Relaxed point defects in Y2O3 (Pnma)

Each is one defect in a periodic cell, named by the atoms that it adds and removes. Nearby atoms may have rearranged, and its site needn't be the most stable one. Unless it was free, the lattice is the bulk crystal's, which may come from another functional.

One interstitial F atom (FO72Y48, charge -1), loosely relaxed in r2SCAN:
121
Lattice="5.9752 -9.9441 0 5.9752 9.9441 0 0 0 12.9259" pbc="T T T"
Y 4.387 -4.158 0.639
Y 4.39 -0.821 0.641
O 0.887 -0.829 0.748
Y 10.469 -0.827 0.743
Y 4.415 2.509 0.674
Y 10.388 2.463 0.679
O 6.767 -7.476 0.786
O 6.716 -4.138 0.798
O 6.715 -0.844 0.798
O 6.762 2.498 0.788
Y 4.499 5.797 0.753
O 6.859 5.795 0.754
F 8.763 -2.493 1.039
O 8.986 0.822 1.245
O 3.135 0.844 1.341
O 3.018 4.149 1.255
O 9.101 4.125 1.339
O 3.164 -2.489 1.415
O 4.955 7.465 2.063
Y 7.047 -5.771 2.538
Y 7.048 0.793 2.536
Y 1.123 0.901 2.499
Y 7.089 4.063 2.503
Y 7.065 7.454 2.512
Y 6.934 -2.485 2.594
O 11.235 -0.175 2.746
O 5.182 -4.107 2.85
O 5.268 5.175 2.773
O 5.197 -7.283 2.852
O 5.179 -0.866 2.851
O 5.195 2.318 2.853
O 8.212 -4.082 3.567
O 8.214 -0.892 3.564
O 2.211 -0.787 3.631
O 8.184 2.434 3.649
O 8.185 5.751 3.631
O 2.208 2.534 3.651
Y 4.064 -5.74 3.941
Y 4.003 -2.489 3.912
Y 4.063 0.767 3.94
Y 10.068 -2.494 3.993
Y 10.044 0.952 3.994
Y 4.069 4.017 3.99
O 6.143 7.458 4.919
O 6.12 -2.487 5.028
O 6.115 -5.768 5.103
O 6.116 0.791 5.098
O 6.059 -9.071 5.236
O 6.06 4.095 5.24
O 9.784 -0.836 5.649
O 3.786 -4.121 5.662
O 3.788 -0.855 5.661
O 3.787 2.417 5.696
O 9.762 2.554 5.696
O 3.805 5.802 5.651
Y 7.409 -4.135 5.802
Y 1.402 -0.82 5.8
Y 7.414 -0.841 5.799
Y 7.374 5.792 5.802
Y 7.39 -7.443 5.853
Y 7.391 2.466 5.852
Y 4.522 -5.79 7.141
Y 4.507 -2.491 7.12
Y 4.521 0.814 7.142
Y 10.521 0.84 7.147
Y 4.547 4.13 7.147
Y 4.486 7.456 7.173
O 8.132 -5.788 7.281
O 2.094 -2.485 7.251
O 8.111 -2.487 7.268
O 2.136 0.8 7.297
O 8.133 0.811 7.279
O 8.113 4.168 7.294
O 5.815 -7.443 7.882
O 5.805 -4.135 7.856
O 5.802 -0.842 7.854
O 5.818 2.467 7.881
O 5.79 5.815 7.861
O 5.785 9.099 7.867
Y 7.843 -4.154 9.042
Y 1.853 -0.831 9.022
Y 7.841 -0.821 9.037
Y 7.828 5.799 9.017
Y 1.901 2.487 9.054
Y 7.878 2.483 9.052
O 3.737 -5.807 9.295
O 3.706 -2.489 9.262
O 9.697 -2.487 9.286
O 3.737 0.834 9.295
O 9.719 0.835 9.303
O 3.745 4.132 9.302
O 6.648 -2.486 10.028
O 6.695 -5.815 10.071
O 0.734 0.828 10.078
O 6.697 0.841 10.068
O 6.71 4.142 10.078
O 6.689 7.454 10.085
Y 4.843 -4.15 10.342
Y 4.844 -0.824 10.341
Y 4.877 -7.456 10.368
Y 10.804 -0.833 10.398
Y 4.876 2.481 10.368
Y 4.825 5.801 10.4
O 8.672 -4.127 11.374
O 2.799 -0.837 11.449
O 8.677 -0.847 11.378
O 2.801 -4.142 11.459
O 2.787 2.489 11.454
O 8.761 2.476 11.451
O 5.112 -5.827 12.098
O 5.074 -2.488 12.072
O 5.109 0.846 12.097
O 11.093 0.802 12.109
O 5.119 4.171 12.108
O 5.062 7.453 12.094
Y 1.51 -2.488 12.233
Y 7.392 -2.486 12.17
Y 1.537 0.82 12.236
Y 7.514 4.142 12.241
Y 7.516 -5.797 12.263
Y 7.512 0.821 12.265

One interstitial F atom (FO72Y48, charge +1), loosely relaxed in r2SCAN:
121
Lattice="5.9752 -9.9441 0 5.9752 9.9441 0 0 0 12.9259" pbc="T T T"
Y 4.072 -4.055 0.741
Y 4.485 -0.779 0.71
Y 10.425 -0.802 0.697
Y 4.492 2.486 0.683
Y 10.427 2.468 0.723
Y 4.479 5.851 0.697
O 6.816 -7.421 0.764
O 0.836 -0.788 0.82
O 6.876 -0.818 0.846
O 6.836 2.506 0.811
O 6.88 5.842 0.831
F 7.171 -3.955 0.954
O 3.145 4.163 1.328
O 3.178 0.872 1.442
O 9.153 0.857 1.441
O 9.109 4.097 1.479
O 9.257 -2.443 1.573
O 3.136 -2.332 1.555
Y 7.078 -5.796 2.586
Y 1.132 0.856 2.559
Y 7.104 0.885 2.579
Y 7.074 4.171 2.597
Y 7.079 7.515 2.624
O 5.253 -4.117 2.718
Y 7.113 -2.387 2.653
O 5.258 -7.439 2.846
O 5.241 2.53 2.847
O 5.263 -0.766 2.859
O 11.237 -0.774 2.862
O 5.251 5.789 2.85
O 8.229 -4.15 3.632
O 2.244 2.533 3.626
O 8.243 5.825 3.627
O 2.243 -0.753 3.671
O 8.232 -0.748 3.661
O 8.224 2.516 3.658
Y 4.108 -5.773 3.912
Y 10.086 -2.461 3.903
Y 4.116 -2.438 3.917
Y 4.103 0.867 3.92
Y 10.085 0.853 3.932
Y 4.103 4.175 3.951
O 6.174 -5.776 5.003
O 6.212 -2.464 4.96
O 6.188 7.478 5.008
O 6.135 -9.086 5.107
O 6.134 0.863 5.092
O 6.151 4.167 5.073
O 3.868 -4.112 5.643
O 3.851 -0.842 5.667
O 9.816 -0.825 5.664
O 3.833 2.508 5.661
O 9.828 2.524 5.66
O 3.84 5.814 5.665
Y 7.436 -7.435 5.801
Y 7.438 -4.124 5.8
Y 1.455 -0.805 5.831
Y 7.429 -0.8 5.825
Y 7.441 2.512 5.82
Y 7.438 5.821 5.799
Y 4.541 -5.781 7.14
Y 4.562 0.834 7.126
Y 10.53 0.834 7.114
Y 4.553 4.156 7.148
Y 4.533 7.47 7.136
Y 4.543 -2.479 7.165
O 8.133 -5.796 7.29
O 2.173 -2.482 7.29
O 8.134 -2.477 7.281
O 2.173 0.856 7.281
O 8.144 0.86 7.277
O 8.139 4.174 7.274
O 5.851 -0.829 7.843
O 5.799 -7.446 7.93
O 5.852 -4.138 7.855
O 5.81 2.501 7.925
O 5.82 5.817 7.884
O 5.841 9.118 7.863
Y 7.848 -4.146 9.012
Y 1.899 -0.818 9.037
Y 7.864 -0.818 9.02
Y 1.922 2.483 9.022
Y 7.879 5.815 9.002
Y 7.887 2.501 9.05
O 3.758 -5.759 9.284
O 3.763 -2.505 9.328
O 9.717 -2.492 9.299
O 3.768 0.811 9.293
O 9.727 0.785 9.276
O 3.741 4.155 9.326
O 6.716 -2.492 10.11
O 0.759 0.833 10.087
O 6.725 0.82 10.089
O 6.738 4.184 10.094
O 6.722 7.462 10.096
O 6.749 -5.838 10.167
Y 4.908 -7.526 10.26
Y 4.914 2.465 10.333
Y 4.881 -4.143 10.442
Y 4.861 -0.832 10.408
Y 10.838 -0.844 10.369
Y 4.897 5.807 10.355
O 8.723 2.485 11.391
O 2.792 -0.809 11.477
O 8.78 -0.827 11.493
O 2.896 2.42 11.469
O 2.829 -4.083 11.613
O 8.854 -4.061 11.556
O 4.703 -5.983 11.956
O 5.176 0.84 12.14
O 11.099 0.835 12.105
O 5.145 4.164 12.128
O 5.144 7.491 12.139
O 5.138 -2.402 12.202
Y 7.511 -2.428 12.222
Y 7.508 4.141 12.241
Y 7.836 -5.829 12.251
Y 1.488 -2.424 12.252
Y 1.53 0.846 12.26
Y 7.537 0.846 12.255
O 5.715 -5.091 12.528

One interstitial F atom (FO72Y48, atomic moments summing to 0.9 μB), loosely relaxed in r2SCAN:
121
Lattice="5.9752 -9.9441 0 5.9752 9.9441 0 0 0 12.9259" pbc="T T T"
Y 4.397 -4.154 0.643
Y 4.398 -0.822 0.644
Y 10.441 -0.815 0.654
Y 4.398 2.49 0.659
Y 10.374 2.481 0.66
Y 4.469 5.784 0.661
O 6.764 -7.472 0.798
O 6.733 -4.131 0.801
O 0.859 -0.815 0.767
O 6.733 -0.845 0.802
O 6.762 2.496 0.798
O 6.833 5.785 0.77
F 8.805 -2.489 1.057
O 9.022 0.814 1.275
O 3.05 4.156 1.281
O 3.164 -2.488 1.415
O 3.129 0.835 1.376
O 9.1 4.134 1.374
O 5.006 7.464 2.112
Y 7.042 -5.777 2.533
Y 7.044 0.8 2.535
Y 1.092 0.877 2.515
Y 7.063 4.091 2.518
Y 7.132 7.454 2.539
Y 6.949 -2.487 2.604
O 5.181 -7.383 2.845
O 5.184 -4.124 2.845
O 5.184 -0.851 2.845
O 11.205 -0.406 2.797
O 5.182 2.408 2.845
O 5.233 5.383 2.804
O 8.211 -4.097 3.575
O 8.213 -0.879 3.574
O 2.215 -0.786 3.633
O 8.174 2.446 3.63
O 2.198 2.523 3.631
O 8.191 5.753 3.633
Y 4.057 -5.764 3.916
Y 4.038 -2.488 3.925
Y 4.056 0.79 3.915
Y 10.021 0.923 3.972
Y 4.047 4.046 3.968
Y 10.074 -2.49 4.058
O 6.128 -2.488 5.008
O 6.148 7.457 4.959
O 6.113 -5.779 5.072
O 6.112 0.803 5.072
O 6.063 -9.092 5.181
O 6.065 4.115 5.18
O 3.791 -4.124 5.655
O 3.792 -0.852 5.654
O 9.777 -0.84 5.665
O 3.78 2.441 5.67
O 9.755 2.529 5.67
O 3.8 5.807 5.664
Y 7.379 -7.453 5.831
Y 7.399 -4.137 5.803
Y 1.412 -0.82 5.804
Y 7.399 -0.837 5.8
Y 7.38 2.475 5.831
Y 7.386 5.79 5.804
Y 4.513 -5.795 7.124
Y 4.502 -2.488 7.129
Y 4.512 0.819 7.124
Y 10.51 0.838 7.133
Y 4.535 4.131 7.133
Y 4.494 7.454 7.191
O 8.121 -5.793 7.272
O 2.097 -2.487 7.261
O 8.107 -2.487 7.269
O 2.13 0.805 7.286
O 8.122 0.816 7.272
O 8.106 4.162 7.286
O 5.801 -4.141 7.847
O 5.8 -0.835 7.847
O 5.811 -7.445 7.865
O 5.812 2.469 7.864
O 5.776 5.804 7.896
O 5.772 9.108 7.901
Y 7.839 -4.152 9.03
Y 1.862 -0.829 9.023
Y 7.838 -0.823 9.031
Y 1.894 2.487 9.032
Y 7.87 2.481 9.035
Y 7.837 5.797 9.022
O 3.735 -5.807 9.29
O 3.711 -2.488 9.272
O 9.69 -2.487 9.295
O 3.734 0.833 9.29
O 9.712 0.84 9.297
O 3.736 4.127 9.296
O 6.66 -2.488 10.036
O 6.705 -5.812 10.074
O 0.738 0.838 10.083
O 6.703 0.836 10.073
O 6.713 4.132 10.084
O 6.698 7.456 10.093
Y 4.844 -4.148 10.346
Y 4.845 -0.826 10.346
Y 4.874 -7.451 10.359
Y 10.819 -0.826 10.36
Y 4.874 2.475 10.358
Y 4.841 5.794 10.362
O 8.71 -4.13 11.419
O 8.713 -0.845 11.421
O 2.798 -4.142 11.471
O 2.797 -0.833 11.466
O 2.807 2.492 11.488
O 8.779 2.477 11.483
O 5.112 -5.815 12.098
O 5.079 -2.487 12.078
O 5.111 0.838 12.098
O 11.095 0.798 12.111
O 5.119 4.175 12.112
O 5.076 7.454 12.099
Y 1.517 -2.487 12.242
Y 7.401 -2.487 12.181
Y 1.538 0.828 12.243
Y 7.513 4.14 12.245
Y 7.512 -5.796 12.267
Y 7.511 0.82 12.265

One interstitial H atom (HO72Y48, charge +1), loosely relaxed in r2SCAN:
121
Lattice="5.9752 -9.9441 0 5.9752 9.9441 0 0 0 12.9259" pbc="T T T"
Y 4.424 -4.142 0.648
Y 4.424 5.799 0.648
Y 4.43 -0.826 0.666
Y 10.406 -0.828 0.655
Y 4.43 2.485 0.666
Y 10.405 2.486 0.656
O 6.809 -7.46 0.805
O 6.802 -4.135 0.809
O 0.834 -0.826 0.806
O 6.801 -0.822 0.814
O 6.801 2.479 0.814
O 6.803 5.794 0.809
O 3.137 -2.486 1.388
O 9.121 -2.484 1.405
O 3.135 0.829 1.384
O 9.127 0.829 1.414
O 3.136 4.143 1.387
O 9.12 4.142 1.406
Y 7.063 -5.79 2.546
Y 7.062 -2.481 2.549
Y 1.104 0.829 2.547
Y 7.06 0.829 2.549
Y 7.06 4.139 2.547
Y 7.065 7.448 2.547
O 5.216 -7.452 2.831
O 5.202 -4.13 2.829
O 5.204 -0.823 2.847
O 11.191 -0.834 2.831
O 5.204 2.479 2.847
O 5.202 5.789 2.829
O 8.192 -4.134 3.625
O 2.229 -0.848 3.618
O 8.188 -0.825 3.625
O 2.229 2.506 3.618
O 8.187 2.483 3.625
O 8.192 5.791 3.625
Y 4.07 -5.796 3.888
Y 4.075 -2.491 3.899
Y 10.044 -2.49 3.888
Y 4.068 0.829 3.931
Y 10.054 0.829 3.869
Y 4.077 4.149 3.897
O 6.153 -9.115 5.05
O 6.127 -5.779 5.044
O 6.127 7.437 5.043
O 6.106 -2.474 5.075
O 6.109 0.828 5.106
O 6.108 4.131 5.075
O 3.815 -4.148 5.645
O 9.796 -0.83 5.634
O 9.795 2.488 5.634
O 3.815 5.803 5.644
O 3.766 -0.777 5.707
O 3.767 2.436 5.705
Y 7.387 -7.408 5.761
Y 7.415 -4.124 5.809
Y 1.41 -0.878 5.762
Y 7.42 -0.835 5.803
Y 7.421 2.491 5.804
Y 7.415 5.784 5.809
Y 4.557 -5.803 7.113
Y 4.531 -2.489 7.111
Y 4.655 0.83 7.128
Y 10.437 0.828 7.087
Y 4.532 4.145 7.111
Y 4.555 7.458 7.113
O 8.129 -5.785 7.282
O 2.153 -2.5 7.282
O 8.152 -2.48 7.275
O 8.122 0.827 7.272
O 8.153 4.138 7.274
O 1.98 0.829 7.35
H 1.036 0.853 7.613
O 5.858 -7.515 7.821
O 5.85 9.166 7.826
O 5.821 -4.139 7.866
O 5.854 -0.85 7.861
O 5.856 2.507 7.861
O 5.822 5.795 7.866
Y 7.877 -4.113 9.012
Y 7.887 -0.828 9.029
Y 7.891 2.485 9.027
Y 7.878 5.771 9.012
Y 1.945 -0.901 9.108
Y 1.951 2.561 9.112
O 3.775 0.829 9.241
O 3.774 -5.819 9.289
O 3.765 -2.484 9.296
O 9.748 -2.47 9.29
O 9.727 0.828 9.29
O 3.766 4.141 9.296
O 6.742 -5.779 10.089
O 6.747 -2.476 10.092
O 0.783 0.83 10.075
O 6.746 0.83 10.088
O 6.749 4.132 10.092
O 6.741 7.436 10.089
Y 4.89 -7.469 10.372
Y 4.886 -4.147 10.365
Y 4.915 -0.829 10.367
Y 10.865 -0.82 10.371
Y 4.916 2.486 10.367
Y 4.887 5.803 10.365
O 2.834 -4.149 11.512
O 8.81 -4.137 11.512
O 2.807 -0.836 11.454
O 8.816 -0.825 11.519
O 2.807 2.494 11.454
O 8.816 2.482 11.521
O 5.151 -5.803 12.109
O 5.143 -2.475 12.106
O 5.132 0.829 12.1
O 11.128 0.829 12.102
O 5.143 4.132 12.106
O 5.151 7.459 12.109
Y 7.525 -5.792 12.278
Y 1.551 -2.493 12.278
Y 7.529 -2.481 12.268
Y 1.551 0.828 12.258
Y 7.531 0.828 12.269
Y 7.529 4.139 12.269

One interstitial H atom (HO144Y96, charge -1), relaxed in r2SCAN:
241
Lattice="-11.9504 -9.9441 0 11.9504 -9.9441 0 0 -9.9441 12.9259" pbc="T T T"
Y -7.535 -14.09 0.642
Y 4.422 -14.09 0.643
Y -7.535 -10.77 0.642
Y 4.422 -10.769 0.643
Y 10.393 -10.771 0.644
Y -7.524 -7.46 0.644
Y 4.427 -7.455 0.644
Y -1.557 -4.146 0.644
Y -1.562 -17.387 0.652
Y -1.512 -14.047 0.701
Y -1.511 -10.813 0.702
Y -1.563 -7.472 0.652
O 0.822 -17.404 0.805
O -5.189 -14.112 0.798
O 0.877 -14.13 0.793
O 6.797 -14.085 0.803
O -11.131 -10.774 0.805
O 6.797 -10.775 0.803
O -5.19 -10.747 0.798
O 0.877 -10.73 0.793
O 0.821 -7.455 0.805
O 6.793 -7.47 0.803
O -5.157 -7.445 0.803
O 0.82 -4.143 0.806
O -2.989 -12.429 1.297
O 3.164 -15.754 1.4
O -2.871 -15.744 1.358
O -8.82 -12.43 1.393
O 3.153 -12.43 1.392
O 9.106 -12.431 1.388
O -8.818 -9.114 1.391
O -2.871 -9.116 1.359
O 3.164 -9.106 1.4
O 9.103 -9.118 1.383
O -2.847 -5.798 1.384
O 3.133 -5.802 1.391
H -0.715 -12.429 1.687
Y 1.071 -15.751 2.549
Y -4.887 -15.741 2.54
Y -4.9 -12.43 2.549
Y 1.115 -12.429 2.513
Y -4.888 -9.118 2.54
Y 1.071 -9.108 2.55
Y 1.077 -19.06 2.556
Y 7.055 -15.744 2.551
Y -10.871 -12.43 2.554
Y 7.054 -12.43 2.551
Y 7.055 -9.116 2.551
Y 1.077 -5.8 2.556
O -0.777 -20.726 2.827
O -0.777 -17.448 2.833
O 5.205 -17.407 2.828
O -6.755 -14.085 2.83
O 5.207 -14.085 2.826
O -6.755 -10.774 2.83
O 5.207 -10.775 2.826
O 5.206 -7.453 2.828
O -0.777 -7.412 2.833
O -0.777 -4.135 2.826
O -0.752 -14.32 2.878
O -0.752 -10.54 2.878
O 2.211 -20.72 3.622
O -3.765 -17.416 3.622
O 2.212 -17.416 3.628
O -9.739 -14.084 3.622
O -3.75 -14.083 3.605
O 2.229 -14.115 3.622
O 8.189 -14.083 3.622
O -3.75 -10.776 3.606
O 8.189 -10.777 3.622
O 2.23 -10.745 3.623
O -3.766 -7.445 3.623
O 2.213 -7.444 3.629
Y -1.821 -12.43 3.812
Y -1.91 -19.079 3.902
Y 4.073 -19.06 3.893
Y -1.92 -15.792 3.927
Y -7.877 -15.744 3.893
Y 4.062 -15.745 3.884
Y -7.883 -12.43 3.893
Y 4.073 -12.43 3.896
Y 10.041 -12.431 3.899
Y -1.92 -9.068 3.927
Y 4.062 -9.115 3.885
Y -1.91 -5.781 3.902
O 0.172 -12.43 4.972
O 0.148 -22.374 5.054
O 0.144 -19.069 5.067
O 0.134 -15.774 5.134
O -5.819 -15.741 5.055
O 6.119 -15.74 5.056
O -5.827 -12.43 5.059
O 6.12 -12.43 5.056
O -5.82 -9.12 5.056
O 0.135 -9.086 5.133
O 6.12 -9.12 5.056
O 0.144 -5.791 5.067
O -2.167 -20.724 5.644
O 3.813 -20.716 5.64
O -8.133 -17.4 5.642
O 3.817 -17.405 5.641
O -8.138 -14.088 5.64
O -2.153 -14.076 5.63
O 3.811 -14.085 5.643
O 9.783 -14.081 5.644
O -2.153 -10.784 5.631
O 3.812 -10.775 5.643
O -2.174 -17.428 5.659
O -2.174 -7.433 5.659
Y 1.434 -20.721 5.804
Y -4.55 -17.408 5.806
Y 1.44 -17.413 5.81
Y 7.4 -17.397 5.806
Y -10.516 -14.084 5.804
Y -4.524 -14.081 5.783
Y 1.431 -14.095 5.789
Y 7.405 -14.086 5.81
Y -4.524 -10.779 5.784
Y 1.431 -10.765 5.79
Y 7.406 -10.775 5.81
Y 1.44 -7.448 5.81
Y -1.441 -22.374 7.114
Y -7.416 -19.06 7.107
Y -1.44 -19.062 7.117
Y 4.539 -19.062 7.11
Y -7.411 -15.742 7.11
Y -1.422 -15.747 7.11
Y 4.535 -15.744 7.106
Y 10.51 -15.742 7.117
Y -7.408 -12.43 7.107
Y -1.46 -12.43 7.094
Y 4.531 -12.43 7.111
Y -1.422 -9.113 7.11
O 2.161 -22.374 7.269
O -3.824 -19.066 7.277
O 2.161 -19.064 7.275
O -9.789 -15.741 7.276
O -3.809 -15.739 7.262
O 2.163 -15.745 7.274
O 8.127 -15.738 7.277
O -3.82 -12.43 7.267
O 2.145 -12.43 7.257
O 8.127 -12.43 7.273
O -3.81 -9.121 7.262
O 2.163 -9.116 7.274
O -0.148 -24.029 7.848
O -0.148 -20.719 7.849
O -6.125 -17.401 7.848
O 5.825 -17.404 7.849
O -6.137 -20.717 7.857
O 5.82 -20.717 7.861
O -0.153 -17.408 7.87
O -6.13 -14.087 7.86
O -0.156 -14.079 7.852
O 5.814 -14.087 7.856
O -0.156 -10.781 7.853
O -0.153 -7.452 7.871
Y 1.897 -24.031 9.019
Y -4.079 -20.719 9.034
Y 1.896 -20.717 9.019
Y -10.047 -17.403 9.023
Y -4.071 -17.404 9.015
Y 1.903 -17.401 9.023
Y 7.879 -17.4 9.016
Y -4.077 -14.089 9.008
Y 1.896 -14.087 9.01
Y 7.871 -14.085 9.033
Y -4.078 -10.771 9.008
Y 1.895 -10.774 9.01
O -2.219 -22.374 9.276
O 3.758 -22.374 9.284
O -8.195 -19.058 9.288
O 3.757 -19.056 9.288
O -2.221 -19.049 9.287
O 9.73 -15.754 9.288
O -8.193 -15.748 9.288
O -2.218 -15.744 9.289
O 3.755 -15.746 9.288
O -2.224 -12.43 9.283
O 3.74 -12.43 9.284
O -2.218 -9.116 9.289
O 0.766 -25.691 10.083
O -5.233 -22.375 10.072
O 0.775 -22.374 10.075
O 0.766 -19.057 10.083
O 6.745 -19.061 10.079
O -5.215 -19.046 10.077
O 6.735 -15.758 10.078
O -5.205 -15.743 10.079
O 0.765 -15.741 10.082
O -5.206 -12.431 10.079
O 0.763 -12.431 10.081
O 0.765 -9.12 10.082
Y -1.102 -24.029 10.373
Y -7.066 -20.718 10.355
Y -1.102 -20.719 10.373
Y 4.886 -20.717 10.351
Y -7.06 -17.405 10.356
Y -1.089 -17.404 10.358
Y 4.891 -17.399 10.356
Y 10.862 -17.4 10.359
Y -7.064 -14.088 10.352
Y -1.09 -14.088 10.353
Y 4.885 -14.087 10.356
Y -1.09 -10.773 10.353
O -3.184 -20.718 11.449
O -3.182 -24.029 11.452
O 2.831 -24.027 11.503
O -9.124 -20.718 11.513
O 2.831 -20.72 11.502
O 8.809 -20.719 11.514
O -9.118 -17.409 11.509
O -3.143 -17.398 11.509
O 2.832 -17.396 11.509
O 8.807 -17.406 11.509
O -3.141 -14.086 11.515
O 2.827 -14.087 11.514
O -0.837 -25.676 12.106
O -6.818 -22.374 12.1
O -0.844 -22.373 12.052
O 5.146 -22.374 12.095
O -6.812 -19.057 12.091
O -0.837 -19.073 12.106
O 5.145 -19.061 12.094
O 11.118 -19.057 12.102
O -6.806 -15.743 12.094
O -0.833 -15.748 12.102
O 5.139 -15.747 12.091
O -0.833 -12.431 12.1
Y 1.547 -25.691 12.259
Y -4.427 -22.374 12.276
Y 1.539 -22.374 12.253
Y 7.521 -22.375 12.259
Y -10.405 -19.06 12.264
Y -4.419 -19.064 12.264
Y 1.547 -19.057 12.259
Y 7.523 -19.06 12.261
Y -4.427 -15.745 12.261
Y 1.545 -15.745 12.264
Y 7.532 -15.739 12.264
Y 1.545 -12.431 12.261
